Relaxed crystal structures

TlCaAgTe2 (I-4m2), relaxed in r2SCAN+rVV10:
{"group": "I-4m2", "cell": {"a": 4.634, "c": 15.123}, "sites": [["Tl", "2a", 0, 0, 0], ["Ag", "2c", 0, 0.5, 0.25], ["Ca", "2d", 0, 0.5, 0.75], ["Te", "4e", 0, 0, 0.3724]]}
